Relaxed structures from a DFT study of an adlayer of atomic I on Si/Ti-terminated Ti5Si3(0001)

They can include metastable forms and reference structures, such as a clean host or a free molecule. Learned potentials proposed many of the starting structures, and made any amorphous part.

A slab (I10Si36Ti54, net moment 1.2 μB), relaxed in rev-vdW-DF2 with the first 48 atoms held:
100
Lattice="12.894 0 0 -6.447 11.1665 0 0 0 25" pbc="T T F"
Si 6.447 0.807 6
Si 2.525 1.458 6
Si 10.369 1.458 6
Ti 0 1.858 6
Ti 4.838 2.793 6
Ti 8.056 2.793 6
Si 0 4.529 6
Si 3.922 5.18 6
Si 8.972 5.18 6
Ti 6.447 5.58 6
Ti -1.609 6.515 6
Ti 1.609 6.515 6
Si 6.447 8.251 6
Si -2.525 8.902 6
Si 2.525 8.902 6
Ti 0 9.303 6
Ti -4.838 10.237 6
Ti 4.838 10.237 6
Ti 4.298 0 7.276
Ti 8.596 0 7.276
Ti -2.149 3.722 7.276
Ti 2.149 3.722 7.276
Ti -4.298 7.444 7.276
Ti 4.298 7.444 7.276
Ti 1.609 0.929 8.552
Ti 11.285 0.929 8.552
Ti 6.447 1.864 8.552
Si 3.922 2.264 8.552
Si 8.972 2.264 8.552
Si 0 2.915 8.552
Ti 4.838 4.651 8.552
Ti 8.056 4.651 8.552
Ti 0 5.586 8.552
Si -2.525 5.987 8.552
Si 2.525 5.987 8.552
Si 6.447 6.637 8.552
Ti -1.609 8.373 8.552
Ti 1.609 8.373 8.552
Ti 6.447 9.308 8.552
Si -3.922 9.709 8.552
Si 3.922 9.709 8.552
Si 0 10.36 8.552
Ti 4.298 0 9.829
Ti 8.596 0 9.829
Ti -2.149 3.722 9.829
Ti 2.149 3.722 9.829
Ti -4.298 7.444 9.829
Ti 4.298 7.444 9.829
Ti 0.004 1.808 11.015
Ti 6.416 5.542 11.028
Ti -1.579 6.506 11.032
Ti 1.524 6.521 10.991
Ti -0.009 9.27 11.045
Ti -4.865 10.26 11.011
Si 2.575 1.48 11.079
Ti 4.865 2.816 11.053
Ti 8.023 2.801 11.051
Si 2.529 8.916 11.146
Ti 4.883 10.251 11.086
Si 6.454 0.768 11.213
Si 10.336 1.459 11.184
Si -0.015 4.458 11.157
Si 3.861 5.211 11.151
Si 8.975 5.186 11.157
Si 6.462 8.215 11.196
Si -2.546 8.888 11.151
Ti 10.68 3.71 12.483
Ti 8.613 7.413 12.492
Ti 4.312 7.548 12.477
Ti -2.162 11.107 12.459
Ti 2.182 11.133 12.51
Ti 2.141 3.697 12.553
Ti 1.599 0.899 13.398
Si -0.06 2.89 13.439
Si 2.529 6.123 13.351
Si 3.903 2.167 13.484
Si 6.425 6.626 13.471
Si 8.893 2.26 13.59
Ti 4.682 4.66 13.604
Ti 0.054 5.455 13.62
Si -2.509 5.967 13.553
Si -3.924 9.676 13.559
Si -0.001 10.347 13.566
Ti -1.671 8.415 13.731
Si 3.966 9.76 13.705
Ti 8.116 4.68 13.757
Ti 6.447 9.217 13.84
Ti 11.201 0.995 13.913
Ti 6.393 1.809 13.877
Ti 1.649 8.428 13.853
I 2.409 4.404 15.608
I 0.465 0.266 15.709
I 6.208 4.049 15.711
I -0.147 7.146 15.682
I 9.431 5.24 16.193
I -2.824 9.271 16.172
I 6.383 0.676 16.335
I 6.309 7.973 16.288
I 2.669 8.953 16.322
I 10.205 1.524 16.37

A slab (I10Si36Ti54, net moment 1.2 μB), relaxed in rev-vdW-DF2 with the first 48 atoms held:
100
Lattice="12.894 0 0 -6.447 11.1665 0 0 0 25" pbc="T T F"
Si 6.447 0.807 6
Si 2.525 1.458 6
Si 10.369 1.458 6
Ti 0 1.858 6
Ti 4.838 2.793 6
Ti 8.056 2.793 6
Si 0 4.529 6
Si 3.922 5.18 6
Si 8.972 5.18 6
Ti 6.447 5.58 6
Ti -1.609 6.515 6
Ti 1.609 6.515 6
Si 6.447 8.251 6
Si -2.525 8.902 6
Si 2.525 8.902 6
Ti 0 9.303 6
Ti -4.838 10.237 6
Ti 4.838 10.237 6
Ti 4.298 0 7.276
Ti 8.596 0 7.276
Ti -2.149 3.722 7.276
Ti 2.149 3.722 7.276
Ti -4.298 7.444 7.276
Ti 4.298 7.444 7.276
Ti 1.609 0.929 8.552
Ti 11.285 0.929 8.552
Ti 6.447 1.864 8.552
Si 3.922 2.264 8.552
Si 8.972 2.264 8.552
Si 0 2.915 8.552
Ti 4.838 4.651 8.552
Ti 8.056 4.651 8.552
Ti 0 5.586 8.552
Si -2.525 5.987 8.552
Si 2.525 5.987 8.552
Si 6.447 6.637 8.552
Ti -1.609 8.373 8.552
Ti 1.609 8.373 8.552
Ti 6.447 9.308 8.552
Si -3.922 9.709 8.552
Si 3.922 9.709 8.552
Si 0 10.36 8.552
Ti 4.298 0 9.829
Ti 8.596 0 9.829
Ti -2.149 3.722 9.829
Ti 2.149 3.722 9.829
Ti -4.298 7.444 9.829
Ti 4.298 7.444 9.829
Ti 4.868 2.814 11.034
Ti 8.027 2.813 11.036
Ti -1.582 6.542 11.041
Ti 1.581 6.543 11.043
Si 6.447 8.218 11.031
Ti 0 9.271 11.045
Ti -4.882 10.264 11.008
Ti 4.882 10.263 11.007
Ti 0.001 1.823 11.072
Ti 6.447 5.564 11.081
Si 6.447 0.77 11.17
Si 2.55 1.48 11.18
Si 10.346 1.479 11.176
Si -0.001 4.511 11.175
Si 3.881 5.199 11.174
Si 9.012 5.198 11.175
Si -2.557 8.929 11.175
Si 2.558 8.93 11.178
Ti 4.293 0.037 12.495
Ti 8.603 0.041 12.495
Ti -2.124 3.7 12.495
Ti 2.121 3.703 12.496
Ti 4.338 7.458 12.472
Ti 8.556 7.459 12.471
Ti 6.448 9.283 13.368
Si -2.517 5.993 13.507
Si 2.517 5.993 13.51
Si -3.921 9.728 13.523
Si 3.922 9.729 13.518
Si 0.001 10.368 13.481
Si 3.958 2.316 13.585
Si 8.935 2.316 13.595
Si 6.447 6.674 13.644
Ti 6.446 1.794 13.708
Si -0.001 2.885 13.662
Ti 4.774 4.725 13.71
Ti 8.122 4.727 13.712
Ti -1.739 8.413 13.736
Ti 1.745 8.414 13.741
Ti 0 5.561 13.828
Ti 1.686 0.99 13.854
Ti 11.211 0.988 13.851
I 6.445 10.656 15.625
I 0.001 7.722 15.676
I -3.186 8.777 16.167
I 3.187 8.775 16.172
I 6.441 1.314 16.269
I 2.616 1.608 16.319
I 10.269 1.606 16.314
I -0.007 4.425 16.302
I 4.454 4.956 16.276
I 8.433 4.964 16.278

A slab (I10Si36Ti54, net moment 1.2 μB), relaxed in rev-vdW-DF2 with the first 48 atoms held:
100
Lattice="12.894 0 0 -6.447 11.1665 0 0 0 25" pbc="T T F"
Si 6.447 0.807 6
Si 2.525 1.458 6
Si 10.369 1.458 6
Ti 0 1.858 6
Ti 4.838 2.793 6
Ti 8.056 2.793 6
Si 0 4.529 6
Si 3.922 5.18 6
Si 8.972 5.18 6
Ti 6.447 5.58 6
Ti -1.609 6.515 6
Ti 1.609 6.515 6
Si 6.447 8.251 6
Si -2.525 8.902 6
Si 2.525 8.902 6
Ti 0 9.303 6
Ti -4.838 10.237 6
Ti 4.838 10.237 6
Ti 4.298 0 7.276
Ti 8.596 0 7.276
Ti -2.149 3.722 7.276
Ti 2.149 3.722 7.276
Ti -4.298 7.444 7.276
Ti 4.298 7.444 7.276
Ti 1.609 0.929 8.552
Ti 11.285 0.929 8.552
Ti 6.447 1.864 8.552
Si 3.922 2.264 8.552
Si 8.972 2.264 8.552
Si 0 2.915 8.552
Ti 4.838 4.651 8.552
Ti 8.056 4.651 8.552
Ti 0 5.586 8.552
Si -2.525 5.987 8.552
Si 2.525 5.987 8.552
Si 6.447 6.637 8.552
Ti -1.609 8.373 8.552
Ti 1.609 8.373 8.552
Ti 6.447 9.308 8.552
Si -3.922 9.709 8.552
Si 3.922 9.709 8.552
Si 0 10.36 8.552
Ti 4.298 0 9.829
Ti 8.596 0 9.829
Ti -2.149 3.722 9.829
Ti 2.149 3.722 9.829
Ti -4.298 7.444 9.829
Ti 4.298 7.444 9.829
Si 2.536 1.464 11.029
Ti -0.016 1.799 11.001
Ti 8.006 2.807 11.001
Si 8.993 5.192 11.044
Ti 6.434 5.529 10.999
Ti 1.558 6.513 11.028
Ti -0.027 9.259 11.027
Ti -4.899 10.253 11.003
Ti 4.867 2.81 11.14
Ti -1.599 6.521 11.098
Si 2.514 8.896 11.11
Ti 4.866 10.253 11.085
Si 6.446 0.749 11.247
Si 10.327 1.458 11.19
Si -0.01 4.475 11.206
Si 3.871 5.207 11.245
Si 6.426 8.212 11.194
Si -2.577 8.92 11.203
Ti 4.229 0.068 12.489
Ti 2.175 3.628 12.489
Ti 10.679 3.715 12.478
Ti 8.559 7.391 12.479
Ti 4.233 7.532 12.494
Ti 2.195 11.067 12.494
Ti 1.591 0.919 13.391
Ti 8.025 4.632 13.364
Si 8.936 2.208 13.505
Si -0.021 2.923 13.494
Si 2.487 5.961 13.469
Si 6.38 6.63 13.495
Si -3.926 9.686 13.5
Si -0.04 10.339 13.467
Si -2.601 5.941 13.596
Si 3.918 2.262 13.737
Ti 11.215 0.974 13.781
Ti -0.047 5.482 13.758
Ti -1.72 8.382 13.753
Ti 1.651 8.398 13.755
Ti 6.452 9.216 13.794
Si 3.953 9.725 13.771
Ti 6.409 1.751 13.938
Ti 4.722 4.673 13.938
I 0.349 0.203 15.664
I 6.961 4.019 15.697
I -0.051 7.414 15.679
I 10.023 1.635 16.197
I 0.028 4.056 16.173
I 6.422 7.864 16.21
I 2.806 9.069 16.228
I -2.921 9.161 16.167
I 6.146 0.674 16.396
I 3.657 4.986 16.395

A slab (I11Si36Ti54, net moment 1.2 μB), relaxed in rev-vdW-DF2 with the first 48 atoms held:
101
Lattice="12.894 0 0 -6.447 11.1665 0 0 0 25" pbc="T T F"
Si 6.447 0.807 6
Si 2.525 1.458 6
Si 10.369 1.458 6
Ti 0 1.858 6
Ti 4.838 2.793 6
Ti 8.056 2.793 6
Si 0 4.529 6
Si 3.922 5.18 6
Si 8.972 5.18 6
Ti 6.447 5.58 6
Ti -1.609 6.515 6
Ti 1.609 6.515 6
Si 6.447 8.251 6
Si -2.525 8.902 6
Si 2.525 8.902 6
Ti 0 9.303 6
Ti -4.838 10.237 6
Ti 4.838 10.237 6
Ti 4.298 0 7.276
Ti 8.596 0 7.276
Ti -2.149 3.722 7.276
Ti 2.149 3.722 7.276
Ti -4.298 7.444 7.276
Ti 4.298 7.444 7.276
Ti 1.609 0.929 8.552
Ti 11.285 0.929 8.552
Ti 6.447 1.864 8.552
Si 3.922 2.264 8.552
Si 8.972 2.264 8.552
Si 0 2.915 8.552
Ti 4.838 4.651 8.552
Ti 8.056 4.651 8.552
Ti 0 5.586 8.552
Si -2.525 5.987 8.552
Si 2.525 5.987 8.552
Si 6.447 6.637 8.552
Ti -1.609 8.373 8.552
Ti 1.609 8.373 8.552
Ti 6.447 9.308 8.552
Si -3.922 9.709 8.552
Si 3.922 9.709 8.552
Si 0 10.36 8.552
Ti 4.298 0 9.829
Ti 8.596 0 9.829
Ti -2.149 3.722 9.829
Ti 2.149 3.722 9.829
Ti -4.298 7.444 9.829
Ti 4.298 7.444 9.829
Ti 0.014 1.815 11.023
Ti 4.888 2.813 11.013
Si 3.904 5.191 11.04
Ti 6.454 5.527 11.013
Ti -1.57 6.526 11.027
Ti 0.011 9.263 11.027
Ti 4.882 10.247 11.023
Ti -4.869 10.255 11.035
Si 10.368 1.459 11.125
Ti 8.021 2.814 11.077
Ti 1.597 6.523 11.112
Si -2.538 8.91 11.149
Si 6.457 0.774 11.185
Si 2.556 1.468 11.161
Si 0 4.482 11.216
Si 9.006 5.188 11.187
Si 6.455 8.22 11.161
Si 2.566 8.927 11.217
Ti 8.629 0.07 12.484
Ti 2.198 3.738 12.471
Ti 10.703 3.661 12.484
Ti -4.277 7.436 12.472
Ti 4.31 7.395 12.471
Ti -2.131 11.155 12.473
Ti 4.849 4.645 13.386
Si 0.012 2.906 13.492
Si -2.494 5.958 13.527
Si 3.937 9.705 13.491
Si 0.041 10.35 13.53
Si 3.922 2.252 13.56
Si 2.575 5.959 13.639
Si 6.459 6.645 13.559
Si -3.906 9.701 13.553
Ti 1.689 0.986 13.697
Ti 11.236 0.958 13.736
Si 8.947 2.28 13.729
Ti -1.682 8.416 13.68
Ti 6.439 9.213 13.697
Ti 6.446 1.777 13.781
Ti 8.134 4.698 13.787
Ti 0.051 5.474 13.824
Ti 1.734 8.387 13.826
I 6.116 3.913 15.645
I -6.373 11.124 15.646
I -0.094 7.499 15.666
I 2.903 1.877 16.124
I 6.273 7.714 16.122
I -2.997 9.172 16.116
I 6.48 0.468 16.215
I 10.088 1.618 16.195
I 9.281 5.319 16.22
I 0.103 4.214 16.288
I 2.851 8.968 16.291

A slab (I11Si36Ti54, net moment 1.2 μB), relaxed in rev-vdW-DF2 with the first 48 atoms held:
101
Lattice="12.894 0 0 -6.447 11.1665 0 0 0 25" pbc="T T F"
Si 6.447 0.807 6
Si 2.525 1.458 6
Si 10.369 1.458 6
Ti 0 1.858 6
Ti 4.838 2.793 6
Ti 8.056 2.793 6
Si 0 4.529 6
Si 3.922 5.18 6
Si 8.972 5.18 6
Ti 6.447 5.58 6
Ti -1.609 6.515 6
Ti 1.609 6.515 6
Si 6.447 8.251 6
Si -2.525 8.902 6
Si 2.525 8.902 6
Ti 0 9.303 6
Ti -4.838 10.237 6
Ti 4.838 10.237 6
Ti 4.298 0 7.276
Ti 8.596 0 7.276
Ti -2.149 3.722 7.276
Ti 2.149 3.722 7.276
Ti -4.298 7.444 7.276
Ti 4.298 7.444 7.276
Ti 1.609 0.929 8.552
Ti 11.285 0.929 8.552
Ti 6.447 1.864 8.552
Si 3.922 2.264 8.552
Si 8.972 2.264 8.552
Si 0 2.915 8.552
Ti 4.838 4.651 8.552
Ti 8.056 4.651 8.552
Ti 0 5.586 8.552
Si -2.525 5.987 8.552
Si 2.525 5.987 8.552
Si 6.447 6.637 8.552
Ti -1.609 8.373 8.552
Ti 1.609 8.373 8.552
Ti 6.447 9.308 8.552
Si -3.922 9.709 8.552
Si 3.922 9.709 8.552
Si 0 10.36 8.552
Ti 4.298 0 9.829
Ti 8.596 0 9.829
Ti -2.149 3.722 9.829
Ti 2.149 3.722 9.829
Ti -4.298 7.444 9.829
Ti 4.298 7.444 9.829
Ti -0.032 1.83 11.034
Ti 8.022 2.816 10.989
Ti 6.462 5.495 10.97
Ti 1.59 6.548 11.011
Ti 0.027 9.246 10.991
Ti -4.875 10.225 11.018
Ti 4.922 10.24 10.981
Si 6.434 0.785 11.11
Si 2.49 1.459 11.074
Ti 4.852 2.802 11.071
Si 9.011 5.196 11.121
Ti -1.585 6.53 11.101
Si 2.566 8.939 11.124
Si 10.32 1.476 11.235
Si 0.023 4.502 11.173
Si 3.88 5.2 11.242
Si 6.457 8.179 11.164
Si -2.566 8.92 11.247
Ti 4.193 0.138 12.431
Ti 2.177 3.62 12.48
Ti -2.107 3.757 12.47
Ti 8.497 0.043 12.556
Ti 8.601 7.404 12.58
Ti 4.225 7.501 12.56
Si 6.298 6.51 13.326
Si 3.969 9.954 13.333
Si -0.242 10.275 13.337
Si 8.997 2.339 13.383
Si 2.489 5.924 13.407
Si -3.91 9.718 13.435
Ti 6.455 1.8 13.568
Si 0.02 2.881 13.551
Ti 8.087 4.704 13.594
Si -2.475 5.952 13.613
Ti 1.666 8.468 13.602
Ti 1.678 0.931 13.743
Si 3.936 2.274 13.738
Ti 6.431 9.176 13.665
Ti 0.014 5.455 13.824
Ti 11.212 1.083 13.928
Ti 4.728 4.64 13.876
Ti -1.707 8.344 13.903
I 3.958 8.385 15.427
I 1.13 11.028 15.425
I 7.608 7.177 15.522
I 6.808 3.518 15.703
I 0.331 7.441 15.697
I 6.546 10.963 15.728
I 3.097 1.463 16.213
I 0.118 4.117 16.269
I 10.2 1.822 16.439
I 3.804 5.155 16.424
I -2.543 9.079 16.43

A slab (I11Si36Ti54, net moment 1.2 μB), relaxed in rev-vdW-DF2 with the first 48 atoms held:
101
Lattice="12.894 0 0 -6.447 11.1665 0 0 0 25" pbc="T T F"
Si 6.447 0.807 6
Si 2.525 1.458 6
Si 10.369 1.458 6
Ti 0 1.858 6
Ti 4.838 2.793 6
Ti 8.056 2.793 6
Si 0 4.529 6
Si 3.922 5.18 6
Si 8.972 5.18 6
Ti 6.447 5.58 6
Ti -1.609 6.515 6
Ti 1.609 6.515 6
Si 6.447 8.251 6
Si -2.525 8.902 6
Si 2.525 8.902 6
Ti 0 9.303 6
Ti -4.838 10.237 6
Ti 4.838 10.237 6
Ti 4.298 0 7.276
Ti 8.596 0 7.276
Ti -2.149 3.722 7.276
Ti 2.149 3.722 7.276
Ti -4.298 7.444 7.276
Ti 4.298 7.444 7.276
Ti 1.609 0.929 8.552
Ti 11.285 0.929 8.552
Ti 6.447 1.864 8.552
Si 3.922 2.264 8.552
Si 8.972 2.264 8.552
Si 0 2.915 8.552
Ti 4.838 4.651 8.552
Ti 8.056 4.651 8.552
Ti 0 5.586 8.552
Si -2.525 5.987 8.552
Si 2.525 5.987 8.552
Si 6.447 6.637 8.552
Ti -1.609 8.373 8.552
Ti 1.609 8.373 8.552
Ti 6.447 9.308 8.552
Si -3.922 9.709 8.552
Si 3.922 9.709 8.552
Si 0 10.36 8.552
Ti 4.298 0 9.829
Ti 8.596 0 9.829
Ti -2.149 3.722 9.829
Ti 2.149 3.722 9.829
Ti -4.298 7.444 9.829
Ti 4.298 7.444 9.829
Ti 0.02 1.797 10.989
Ti 4.904 2.808 10.98
Ti 8.015 2.812 11.004
Ti -1.529 6.52 10.976
Ti 1.6 6.517 11.022
Ti 0.045 9.234 10.976
Ti -4.854 10.256 11.005
Ti 4.891 10.268 10.963
Si 6.437 0.765 11.133
Si 2.567 1.483 11.144
Si 0.01 4.482 11.146
Si 9.008 5.198 11.112
Ti 6.464 5.566 11.094
Si 6.434 8.235 11.074
Si 10.316 1.484 11.25
Si 3.902 5.2 11.24
Si -2.551 8.932 11.238
Si 2.583 8.903 11.166
Ti 8.495 7.473 12.446
Ti 2.044 11.15 12.545
Ti 4.248 0.052 12.587
Ti 2.109 3.728 12.561
Ti -2.179 3.777 12.558
Ti 4.356 7.445 12.572
Si -2.515 6.202 13.313
Si 3.934 9.854 13.3
Si 8.982 2.231 13.373
Si 4.019 2.479 13.376
Si -0.12 2.786 13.363
Si 2.544 5.993 13.427
Si -3.979 9.706 13.393
Si -0.173 10.135 13.359
Ti 6.408 9.265 13.549
Ti 8.165 4.683 13.584
Si 6.507 6.612 13.642
Ti 1.746 1.03 13.693
Ti 6.442 1.716 13.689
Ti -0.011 5.484 13.684
Ti 1.726 8.417 13.702
Ti 11.217 0.945 13.891
Ti 4.879 4.74 13.904
Ti -1.81 8.421 14.069
I -2.454 4.707 15.448
I 4.073 8.45 15.539
I 1.174 10.869 15.502
I 4.086 0.881 15.565
I 1.172 3.45 15.566
I 6.918 3.509 15.737
I -6.012 10.851 15.713
I 0.285 7.278 15.792
I 10.433 1.445 16.518
I 4.001 5.17 16.515
I -3.089 8.473 16.496

A slab (I11Si36Ti54, net moment 1.2 μB), relaxed in rev-vdW-DF2 with the first 48 atoms held:
101
Lattice="12.894 0 0 -6.447 11.1665 0 0 0 25" pbc="T T F"
Si 6.447 0.807 6
Si 2.525 1.458 6
Si 10.369 1.458 6
Ti 0 1.858 6
Ti 4.838 2.793 6
Ti 8.056 2.793 6
Si 0 4.529 6
Si 3.922 5.18 6
Si 8.972 5.18 6
Ti 6.447 5.58 6
Ti -1.609 6.515 6
Ti 1.609 6.515 6
Si 6.447 8.251 6
Si -2.525 8.902 6
Si 2.525 8.902 6
Ti 0 9.303 6
Ti -4.838 10.237 6
Ti 4.838 10.237 6
Ti 4.298 0 7.276
Ti 8.596 0 7.276
Ti -2.149 3.722 7.276
Ti 2.149 3.722 7.276
Ti -4.298 7.444 7.276
Ti 4.298 7.444 7.276
Ti 1.609 0.929 8.552
Ti 11.285 0.929 8.552
Ti 6.447 1.864 8.552
Si 3.922 2.264 8.552
Si 8.972 2.264 8.552
Si 0 2.915 8.552
Ti 4.838 4.651 8.552
Ti 8.056 4.651 8.552
Ti 0 5.586 8.552
Si -2.525 5.987 8.552
Si 2.525 5.987 8.552
Si 6.447 6.637 8.552
Ti -1.609 8.373 8.552
Ti 1.609 8.373 8.552
Ti 6.447 9.308 8.552
Si -3.922 9.709 8.552
Si 3.922 9.709 8.552
Si 0 10.36 8.552
Ti 4.298 0 9.829
Ti 8.596 0 9.829
Ti -2.149 3.722 9.829
Ti 2.149 3.722 9.829
Ti -4.298 7.444 9.829
Ti 4.298 7.444 9.829
Ti 8.037 2.818 11.006
Ti 6.489 5.499 10.974
Ti -1.534 6.54 10.971
Ti 1.595 6.533 11.004
Ti 0.025 9.245 10.997
Ti -4.877 10.239 11.011
Ti 4.907 10.249 10.984
Si 6.446 0.786 11.109
Si 2.512 1.473 11.098
Ti -0.018 1.843 11.084
Ti 4.864 2.8 11.058
Si 0.018 4.494 11.113
Si 6.438 8.195 11.123
Si 2.563 8.929 11.139
Si 10.33 1.486 11.247
Si 3.897 5.203 11.24
Si 9.033 5.198 11.171
Si -2.574 8.925 11.252
Ti 4.229 0.119 12.43
Ti 8.513 0.027 12.549
Ti 2.165 3.676 12.483
Ti -2.085 3.751 12.559
Ti 4.238 7.495 12.57
Ti 8.501 7.466 12.566
Si -2.502 6.163 13.31
Si 6.275 6.431 13.347
Si 3.97 9.944 13.348
Si 9.014 2.294 13.399
Si 2.479 5.956 13.398
Si -3.908 9.749 13.41
Si -0.202 10.282 13.35
Ti 6.481 1.801 13.581
Si 3.954 2.284 13.642
Si 0.068 2.902 13.604
Ti -0.025 5.535 13.568
Ti 1.676 8.465 13.646
Ti 6.423 9.156 13.633
Ti 8.157 4.71 13.699
Ti 1.708 0.973 13.768
Ti 11.3 1.041 13.902
Ti -1.71 8.434 13.94
Ti 4.675 4.638 13.986
I 3.991 8.372 15.448
I -2.379 4.745 15.515
I 7.631 7.182 15.505
I 1.113 10.945 15.491
I 0.391 7.167 15.719
I -6.231 10.87 15.707
I 6.716 3.501 15.754
I 3.053 1.546 16.223
I 10.34 1.518 16.523
I 3.631 5.156 16.515
I -2.44 9.132 16.458

A slab (I13Si36Ti54, net moment 1.2 μB), relaxed in rev-vdW-DF2 with the first 48 atoms held:
103
Lattice="12.894 0 0 -6.447 11.1665 0 0 0 25" pbc="T T F"
Si 6.447 0.807 6
Si 2.525 1.458 6
Si 10.369 1.458 6
Ti 0 1.858 6
Ti 4.838 2.793 6
Ti 8.056 2.793 6
Si 0 4.529 6
Si 3.922 5.18 6
Si 8.972 5.18 6
Ti 6.447 5.58 6
Ti -1.609 6.515 6
Ti 1.609 6.515 6
Si 6.447 8.251 6
Si -2.525 8.902 6
Si 2.525 8.902 6
Ti 0 9.303 6
Ti -4.838 10.237 6
Ti 4.838 10.237 6
Ti 4.298 0 7.276
Ti 8.596 0 7.276
Ti -2.149 3.722 7.276
Ti 2.149 3.722 7.276
Ti -4.298 7.444 7.276
Ti 4.298 7.444 7.276
Ti 1.609 0.929 8.552
Ti 11.285 0.929 8.552
Ti 6.447 1.864 8.552
Si 3.922 2.264 8.552
Si 8.972 2.264 8.552
Si 0 2.915 8.552
Ti 4.838 4.651 8.552
Ti 8.056 4.651 8.552
Ti 0 5.586 8.552
Si -2.525 5.987 8.552
Si 2.525 5.987 8.552
Si 6.447 6.637 8.552
Ti -1.609 8.373 8.552
Ti 1.609 8.373 8.552
Ti 6.447 9.308 8.552
Si -3.922 9.709 8.552
Si 3.922 9.709 8.552
Si 0 10.36 8.552
Ti 4.298 0 9.829
Ti 8.596 0 9.829
Ti -2.149 3.722 9.829
Ti 2.149 3.722 9.829
Ti -4.298 7.444 9.829
Ti 4.298 7.444 9.829
Ti -0.013 1.836 11.016
Ti -1.577 6.546 11.003
Ti 1.566 6.527 11.004
Ti 0.01 9.259 11.004
Ti 4.863 10.236 11.016
Ti -4.851 10.261 11.015
Si 2.544 1.505 11.132
Si 10.319 1.45 11.131
Ti 4.887 2.801 11.068
Ti 8.024 2.832 11.07
Ti 6.429 5.534 11.067
Si 6.478 8.211 11.129
Si 6.471 0.77 11.172
Si 0.017 4.493 11.174
Si 3.879 5.178 11.172
Si 8.992 5.219 11.17
Si -2.565 8.905 11.175
Si 2.547 8.934 11.175
Ti -2.113 3.678 12.402
Ti 4.319 7.498 12.404
Ti -2.206 11.158 12.403
Ti 2.141 3.727 12.598
Ti -4.29 7.448 12.597
Ti 2.149 11.156 12.598
Si -2.359 5.879 13.375
Si 2.535 6.186 13.376
Si -0.178 10.271 13.375
Si 3.863 2.14 13.477
Si 9.112 2.273 13.479
Si -0.043 2.859 13.51
Si 6.368 6.749 13.479
Si 3.993 9.699 13.512
Si -3.95 9.774 13.509
Ti 1.565 0.938 13.576
Ti 11.301 0.884 13.572
Ti 6.476 9.34 13.57
Ti 6.542 1.781 13.726
Ti 4.719 4.613 13.725
Ti 8.083 4.771 13.719
Ti 0.08 5.413 13.884
Ti -1.801 8.391 13.886
Ti 1.72 8.53 13.884
I 2.405 4.634 15.47
I -3.639 6.766 15.47
I 1.23 10.931 15.472
I 0 7.444 15.698
I 5 2.278 15.946
I 8.414 3.19 15.939
I 5.916 5.696 15.949
I 10.944 0.745 16.168
I 1.617 1.317 16.17
I 6.777 9.11 16.165
I -0.935 4.254 16.395
I 3.229 8.233 16.4
I -2.298 9.846 16.398

A slab (I13Si36Ti54, net moment 1.2 μB), relaxed in rev-vdW-DF2 with the first 48 atoms held:
103
Lattice="12.894 0 0 -6.447 11.1665 0 0 0 25" pbc="T T F"
Si 6.447 0.807 6
Si 2.525 1.458 6
Si 10.369 1.458 6
Ti 0 1.858 6
Ti 4.838 2.793 6
Ti 8.056 2.793 6
Si 0 4.529 6
Si 3.922 5.18 6
Si 8.972 5.18 6
Ti 6.447 5.58 6
Ti -1.609 6.515 6
Ti 1.609 6.515 6
Si 6.447 8.251 6
Si -2.525 8.902 6
Si 2.525 8.902 6
Ti 0 9.303 6
Ti -4.838 10.237 6
Ti 4.838 10.237 6
Ti 4.298 0 7.276
Ti 8.596 0 7.276
Ti -2.149 3.722 7.276
Ti 2.149 3.722 7.276
Ti -4.298 7.444 7.276
Ti 4.298 7.444 7.276
Ti 1.609 0.929 8.552
Ti 11.285 0.929 8.552
Ti 6.447 1.864 8.552
Si 3.922 2.264 8.552
Si 8.972 2.264 8.552
Si 0 2.915 8.552
Ti 4.838 4.651 8.552
Ti 8.056 4.651 8.552
Ti 0 5.586 8.552
Si -2.525 5.987 8.552
Si 2.525 5.987 8.552
Si 6.447 6.637 8.552
Ti -1.609 8.373 8.552
Ti 1.609 8.373 8.552
Ti 6.447 9.308 8.552
Si -3.922 9.709 8.552
Si 3.922 9.709 8.552
Si 0 10.36 8.552
Ti 4.298 0 9.829
Ti 8.596 0 9.829
Ti -2.149 3.722 9.829
Ti 2.149 3.722 9.829
Ti -4.298 7.444 9.829
Ti 4.298 7.444 9.829
Ti -4.904 10.304 10.932
Ti 8.054 2.821 11.039
Ti -1.579 6.593 10.994
Ti 1.562 6.562 11.005
Si 6.459 8.189 11.042
Ti -0.007 9.264 10.97
Ti 4.856 10.232 10.996
Ti 0.002 1.842 11.087
Ti 4.859 2.799 11.085
Si 0.027 4.545 11.082
Ti 6.44 5.505 11.114
Si 6.468 0.783 11.185
Si 2.544 1.52 11.216
Si 10.345 1.455 11.158
Si 3.864 5.185 11.217
Si 9.027 5.2 11.152
Si -2.585 8.946 11.169
Si 2.54 8.949 11.183
Ti -1.912 3.652 12.448
Ti 4.327 7.509 12.414
Ti 4.254 0.058 12.525
Ti 8.628 0.032 12.587
Ti 2.018 3.765 12.626
Ti 8.56 7.378 12.564
Si -3.978 9.676 13.224
Si -2.369 5.866 13.339
Ti 6.435 9.391 13.343
Si -0.107 10.335 13.277
Si 9.163 2.323 13.407
Si 2.494 6.234 13.395
Si 3.823 2.27 13.456
Si 3.972 9.699 13.523
Ti 8.124 4.762 13.637
Si 6.35 6.763 13.574
Ti 11.314 0.86 13.663
Ti 6.564 1.973 13.656
Si 0.051 2.711 13.736
Ti -1.761 8.364 13.676
Ti 4.671 4.727 13.844
Ti 1.693 8.594 13.887
Ti 0.032 5.474 13.983
Ti 1.701 0.805 14.09
I -3.678 6.931 15.415
I 1.167 11.1 15.426
I 2.352 4.815 15.565
I -2.531 10.39 15.573
I -0.113 7.656 15.722
I 5.04 2.606 15.901
I 8.377 3.387 15.928
I 6.819 9.688 15.891
I 5.824 6.053 16.114
I 10.829 0.948 16.266
I -1.021 4.431 16.442
I 3.178 8.453 16.409
I 1.615 1.713 16.732
